Relaxed structures: R-3m RbLuS2(0001) on P63/mmc GaS(0001)

6 cells of RbLuS2(0001) on 8 of GaS(0001), with [1-100] along [11-20]; the film is strained by +4.6% and +4.6% in the plane and −2.6% along its normal. The learned potential PET-MAD placed the film on the substrate, for up to three pairs of terminations. DFT then relaxed up to 6 Å on each side of the interface, with the rest of the substrate held and the rest of the film rigid, and the same atoms of each slab alone.

The interface (48 Ga, 18 Lu, 18 Rb and 84 S atoms), relaxed in r2SCAN+rVV10:
168
Lattice="7.1568 0 0 0 12.3959 0 0 0 60.48" pbc="T T F"
S 0 2.069 7.873
S 3.579 2.069 7.873
S 1.789 5.168 7.873
S 5.368 5.168 7.873
S 0 8.267 7.873
S 3.579 8.267 7.873
S 1.789 11.366 7.873
S 5.368 11.366 7.873
Ga 1.789 1.036 8.953
Ga 5.368 1.036 8.953
Ga 0 4.135 8.953
Ga 3.578 4.135 8.953
Ga 1.789 7.234 8.953
Ga 5.368 7.234 8.953
Ga 0 10.333 8.953
Ga 3.578 10.333 8.953
Ga 1.791 1.032 11.399
Ga 5.37 1.032 11.399
Ga 0.002 4.131 11.399
Ga 3.58 4.131 11.399
Ga 1.791 7.23 11.399
Ga 5.37 7.23 11.399
Ga 0.002 10.329 11.399
Ga 3.58 10.329 11.399
S 0 2.066 12.475
S 3.578 2.066 12.475
S 1.789 5.165 12.475
S 5.368 5.165 12.475
S 0 8.264 12.475
S 3.578 8.264 12.475
S 1.789 11.363 12.475
S 5.368 11.363 12.475
S 1.789 1.033 15.626
S 5.368 1.033 15.626
S 0 4.132 15.626
S 3.578 4.132 15.626
S 1.789 7.231 15.626
S 5.368 7.231 15.626
S 0 10.33 15.626
S 3.578 10.33 15.626
Ga 0 2.066 16.7
Ga 3.578 2.066 16.7
Ga 1.789 5.165 16.7
Ga 5.368 5.165 16.7
Ga 0 8.264 16.7
Ga 3.578 8.264 16.7
Ga 1.789 11.363 16.7
Ga 5.368 11.363 16.7
Ga 0 2.066 19.137
Ga 3.578 2.066 19.137
Ga 1.789 5.165 19.137
Ga 5.368 5.165 19.137
Ga 0 8.264 19.137
Ga 3.578 8.264 19.137
Ga 1.789 11.363 19.137
Ga 5.368 11.363 19.137
S 1.789 1.033 20.21
S 5.368 1.033 20.21
S 0 4.132 20.21
S 3.578 4.132 20.21
S 1.789 7.231 20.21
S 5.368 7.231 20.21
S 0 10.33 20.21
S 3.578 10.33 20.21
S 0 2.066 23.361
S 3.578 2.066 23.361
S 1.789 5.165 23.361
S 5.368 5.165 23.361
S 0 8.264 23.361
S 3.578 8.264 23.361
S 1.789 11.363 23.361
S 5.368 11.363 23.361
Ga 1.787 1.031 24.433
Ga 5.369 1.031 24.424
Ga 0.003 4.129 24.432
Ga 3.577 4.133 24.416
Ga 1.786 7.23 24.431
Ga 5.37 7.232 24.42
Ga 0 10.331 24.439
Ga 3.579 10.332 24.424
Ga 3.57 4.15 26.84
Ga 5.386 7.247 26.847
Ga 1.773 1.017 26.871
Ga 5.378 1.035 26.857
Ga 0.02 4.107 26.869
Ga 1.765 7.221 26.867
Ga 0.006 10.324 26.884
Ga 3.569 10.347 26.855
S 3.575 2.079 27.915
S 5.377 5.17 27.906
S 3.573 8.261 27.912
S 7.153 2.053 27.968
S 1.795 5.162 27.958
S 7.152 8.264 27.97
S 1.793 11.358 27.973
S 5.36 11.366 27.956
Rb 4.292 0.961 31.122
Rb 4.174 5.123 31.128
Rb 4.294 9.29 31.127
S 1.9 0.991 33.199
S 5.44 3.06 33.173
S 1.879 5.125 33.222
S 5.44 7.189 33.173
S 1.9 9.258 33.199
S 5.458 11.324 33.196
Lu 6.688 0.997 34.513
Lu 6.67 5.125 34.508
Lu 6.688 9.253 34.513
Lu 3.048 3.054 34.556
Lu 3.048 7.195 34.556
Lu 3.051 11.323 34.558
S 4.282 0.995 35.92
S 0.671 3.057 35.916
S 4.278 5.125 35.918
S 0.671 7.192 35.916
S 4.282 9.255 35.919
S 0.68 11.323 35.917
Rb 1.881 0.993 38.218
Rb 5.459 3.059 38.218
Rb 1.881 5.125 38.218
Rb 5.459 7.191 38.218
Rb 1.881 9.257 38.218
Rb 5.459 11.323 38.218
S 6.652 0.993 40.551
S 3.073 3.059 40.551
S 6.652 5.125 40.551
S 3.073 7.191 40.551
S 6.652 9.257 40.551
S 3.073 11.323 40.551
Lu 4.267 0.993 41.92
Lu 0.689 3.059 41.92
Lu 4.267 5.125 41.92
Lu 0.689 7.191 41.92
Lu 4.267 9.257 41.92
Lu 0.689 11.323 41.92
S 1.88 0.992 43.288
S 5.459 3.058 43.288
S 1.88 5.124 43.288
S 5.459 7.19 43.288
S 1.88 9.256 43.288
S 5.459 11.322 43.288
Rb 6.652 0.993 45.621
Rb 3.074 3.059 45.621
Rb 6.652 5.125 45.621
Rb 3.074 7.191 45.621
Rb 6.652 9.257 45.621
Rb 3.074 11.323 45.621
S 4.252 0.991 47.891
S 0.701 3.057 47.89
S 4.252 5.123 47.891
S 0.701 7.189 47.89
S 4.252 9.255 47.891
S 0.701 11.321 47.89
Lu 1.852 0.986 49.3
Lu 5.483 3.056 49.254
Lu 1.852 5.118 49.3
Lu 5.483 7.188 49.254
Lu 1.852 9.25 49.3
Lu 5.483 11.32 49.254
S 6.643 0.991 50.645
S 6.643 5.123 50.645
S 6.643 9.255 50.645
S 3.084 3.056 50.667
S 3.084 7.188 50.667
S 3.084 11.32 50.667
Rb 4.289 0.989 52.674
Rb 4.289 5.122 52.674
Rb 4.289 9.253 52.674

The strained slab of R-3m RbLuS2(0001) alone (18 Lu, 18 Rb and 36 S atoms), relaxed in r2SCAN+rVV10:
72
Lattice="7.1568 0 0 0 12.3959 0 0 0 34.56" pbc="T T F"
Rb 4.237 0.996 6.542
Rb 4.238 5.127 6.542
Rb 4.237 9.258 6.542
S 1.884 0.996 8.541
S 5.447 3.062 8.512
S 1.884 5.127 8.541
S 5.447 7.194 8.511
S 1.884 9.259 8.541
S 5.447 11.326 8.511
Lu 6.682 0.995 9.873
Lu 3.041 3.062 9.92
Lu 6.682 5.127 9.873
Lu 3.041 7.193 9.919
Lu 6.682 9.259 9.873
Lu 3.041 11.325 9.919
S 4.281 0.996 11.263
S 0.668 3.062 11.263
S 4.281 5.128 11.263
S 0.668 7.194 11.263
S 4.281 9.26 11.263
S 0.668 11.326 11.263
Rb 1.879 0.996 13.578
Rb 5.458 3.062 13.578
Rb 1.879 5.128 13.578
Rb 5.458 7.194 13.578
Rb 1.879 9.26 13.578
Rb 5.458 11.326 13.578
S 6.65 0.996 15.911
S 3.072 3.062 15.911
S 6.65 5.128 15.911
S 3.072 7.194 15.911
S 6.65 9.26 15.911
S 3.072 11.326 15.911
Lu 4.266 0.996 17.28
Lu 0.687 3.062 17.28
Lu 4.266 5.128 17.28
Lu 0.687 7.194 17.28
Lu 4.266 9.26 17.28
Lu 0.687 11.326 17.28
S 1.879 0.996 18.648
S 5.457 3.062 18.648
S 1.879 5.128 18.648
S 5.457 7.194 18.648
S 1.879 9.26 18.648
S 5.457 11.326 18.648
Rb 6.651 0.996 20.981
Rb 3.072 3.062 20.981
Rb 6.651 5.128 20.981
Rb 3.072 7.194 20.981
Rb 6.651 9.26 20.981
Rb 3.072 11.326 20.981
S 4.25 0.995 23.25
S 0.699 3.061 23.25
S 4.25 5.127 23.25
S 0.699 7.192 23.25
S 4.25 9.259 23.25
S 0.699 11.324 23.25
Lu 5.481 3.059 24.614
Lu 5.481 7.191 24.614
Lu 5.481 11.323 24.614
Lu 1.851 0.989 24.66
Lu 1.851 5.121 24.66
Lu 1.851 9.253 24.66
S 6.642 0.995 26.005
S 3.083 3.059 26.027
S 6.642 5.127 26.005
S 3.083 7.191 26.027
S 6.642 9.258 26.005
S 3.083 11.323 26.027
Rb 4.287 0.993 28.034
Rb 4.287 5.125 28.034
Rb 4.287 9.257 28.034
